Relaxed crystal structures

Ta4C3 (Pm-3m), relaxed in r2SCAN:
{"group": "Pm-3m", "cell": {"a": 4.425}, "sites": [["Ta", "1a", 0, 0, 0], ["Ta", "3c", 0, 0.5, 0.5], ["C", "3d", 0.5, 0, 0]]}

Ta4GaC3 (R-3m), relaxed in r2SCAN:
{"group": "R-3m", "cell": {"a": 3.131, "c": 36.122}, "sites": [["Ta", "6c", 0, 0, 0.1048], ["Ta", "6c", 0, 0, 0.3703], ["Ga", "3b", 0, 0, 0.5], ["C", "3a", 0, 0, 0], ["C", "6c", 0, 0, 0.261]]}
